Relaxed structures: P4/mmm CoPt(001) on P4/nmm BaHfN2(001)

5 cells of CoPt(001) on 2 of BaHfN2(001), with [2-10] along [110]; the film is strained by −2.4% and −2.4% in the plane and +2.6% along its normal. The learned potential PET-MAD placed the film on the substrate, for up to three pairs of terminations. DFT then relaxed up to 6 Å on each side of the interface, with the rest of the substrate held and the rest of the film rigid, and the same atoms of each slab alone.

The strained slab of P4/mmm CoPt(001) alone (20 Co and 20 Pt atoms), relaxed in r2SCAN+rVV10:
40
Lattice="4.1228 4.1228 0 -4.1228 4.1228 0 0 0 26.88" pbc="T T F"
Pt 1.28 1.581 6.836
Pt -1.193 2.405 6.835
Pt 2.105 4.055 6.835
Pt -0.369 4.879 6.835
Pt 0.456 7.352 6.835
Co -0.37 0.755 8.661
Co 0.457 3.23 8.661
Co -2.018 4.055 8.661
Co 1.279 5.704 8.661
Co -1.193 6.528 8.662
Pt 1.28 1.581 10.596
Pt -1.193 2.405 10.596
Pt 2.105 4.055 10.597
Pt -0.369 4.879 10.597
Pt 0.456 7.352 10.597
Co -0.369 0.756 12.488
Co 0.456 3.23 12.488
Co -2.018 4.054 12.488
Co 1.28 5.703 12.488
Co -1.194 6.528 12.488
Pt 1.28 1.581 14.392
Pt -1.194 2.405 14.392
Pt 2.105 4.054 14.392
Pt -0.369 4.879 14.392
Pt 0.456 7.352 14.392
Co -0.369 0.756 16.297
Co 0.456 3.23 16.297
Co -2.018 4.054 16.297
Co 1.28 5.703 16.297
Co -1.194 6.528 16.297
Pt 1.28 1.581 18.202
Pt -1.194 2.405 18.202
Pt 2.105 4.054 18.202
Pt -0.369 4.879 18.202
Pt 0.456 7.352 18.202
Co -0.369 0.756 20.107
Co 0.456 3.23 20.107
Co -2.018 4.054 20.107
Co 1.28 5.703 20.107
Co -1.194 6.528 20.107

The interface (12 Ba, 20 Co, 12 Hf, 24 N and 20 Pt atoms), relaxed in r2SCAN+rVV10:
88
Lattice="4.1228 4.1228 0 -4.1228 4.1228 0 0 0 51.84" pbc="T T F"
Ba 0.004 2.057 6.544
Ba 0.004 6.18 6.544
N -2.068 4.116 6.893
N 2.055 4.116 6.893
Hf -2.062 4.12 8.856
Hf 2.061 4.12 8.856
N 0 4.122 9.577
N -2.06 6.182 9.579
N 2.062 6.182 9.579
N 0 8.244 9.577
Hf 0.001 2.061 10.289
Hf 0.001 6.183 10.289
N 0 2.061 12.267
N 0 6.184 12.267
Ba -2.061 4.123 12.485
Ba 2.061 4.123 12.485
Ba 0 2.061 15.016
Ba 0 6.184 15.016
N -2.061 4.123 15.234
N 2.061 4.123 15.234
Hf -2.061 4.123 17.214
Hf 2.061 4.123 17.214
N 0 0 17.928
N -2.061 2.061 17.928
N 2.061 2.061 17.928
N 0 4.123 17.928
Hf 0 2.061 18.643
Hf 0 6.184 18.643
N 0 2.061 20.623
N 0 6.184 20.623
Ba -2.061 4.123 20.84
Ba 2.061 4.123 20.84
Ba 0 2.061 23.372
Ba 0 6.184 23.372
N -2.061 4.123 23.59
N 2.061 4.123 23.59
Hf -2.09 4.13 25.569
Hf 2.032 4.134 25.569
N -0.035 0.037 26.288
N 1.994 2.072 26.271
N -0.035 4.109 26.295
N 2.048 6.195 26.31
Hf -0.059 6.201 26.976
Hf -0.045 2.076 27.053
N -0.134 6.229 28.89
N -0.069 2.076 29.108
Ba -2.158 4.136 29.181
Ba 1.989 4.158 29.174
Co -0.191 2.134 31.026
Co 3.607 3.609 31.945
Co -2.286 2.753 31.983
Co 1.114 4.471 32.004
Co -1.276 5.285 31.951
Pt -3.018 4.455 33.736
Pt 1.917 2.784 33.77
Pt -0.547 3.592 33.751
Pt 2.773 5.265 33.767
Pt 0.274 6.09 33.898
Co 0.27 1.976 35.674
Co -2.188 2.812 35.692
Co 3.547 3.643 35.683
Co 1.102 4.426 35.693
Co -1.411 5.243 35.691
Pt 1.913 2.795 37.588
Pt -0.561 3.619 37.588
Pt -3.035 4.444 37.588
Pt 2.737 5.269 37.588
Pt 0.264 6.093 37.588
Co 0.263 1.97 39.493
Co -2.21 2.795 39.493
Co 3.562 3.619 39.493
Co 1.088 4.444 39.493
Co -1.386 5.269 39.493
Pt 1.913 2.795 41.398
Pt -0.561 3.619 41.398
Pt -3.035 4.444 41.398
Pt 2.737 5.269 41.398
Pt 0.264 6.093 41.398
Co 0.263 1.97 43.303
Co -2.21 2.795 43.303
Co 3.562 3.619 43.303
Co 1.088 4.444 43.303
Co -1.386 5.269 43.303
Pt 1.913 2.795 45.208
Pt -0.561 3.619 45.208
Pt -3.035 4.444 45.208
Pt 2.737 5.269 45.208
Pt 0.264 6.093 45.208

The strained slab of P4/mmm CoPt(001) alone (20 Co and 20 Pt atoms), relaxed in r2SCAN+rVV10:
40
Lattice="4.1228 4.1228 0 -4.1228 4.1228 0 0 0 26.88" pbc="T T F"
Co 0.168 2.019 6.812
Co -2.3 2.81 6.803
Co 3.494 3.637 6.809
Co 1.023 4.481 6.811
Co -1.48 5.275 6.81
Pt 1.831 2.82 8.686
Pt -0.643 3.647 8.682
Pt -3.118 4.47 8.684
Pt 2.657 5.294 8.68
Pt 0.181 6.118 8.681
Co 0.179 2.001 10.584
Co -2.294 2.819 10.589
Co 3.483 3.642 10.585
Co 1.011 4.473 10.585
Co -1.471 5.29 10.585
Pt 1.831 2.82 12.488
Pt -0.643 3.645 12.488
Pt -3.117 4.469 12.488
Pt 2.655 5.294 12.488
Pt 0.182 6.119 12.488
Co 0.182 1.996 14.392
Co -2.292 2.82 14.392
Co 3.48 3.645 14.392
Co 1.006 4.469 14.392
Co -1.467 5.294 14.392
Pt 1.831 2.82 16.297
Pt -0.643 3.645 16.297
Pt -3.117 4.469 16.297
Pt 2.655 5.294 16.297
Pt 0.182 6.119 16.297
Co 0.182 1.996 18.202
Co -2.292 2.82 18.202
Co 3.48 3.645 18.202
Co 1.006 4.469 18.202
Co -1.467 5.294 18.202
Pt 1.831 2.82 20.107
Pt -0.643 3.645 20.107
Pt -3.117 4.469 20.107
Pt 2.655 5.294 20.107
Pt 0.182 6.119 20.107
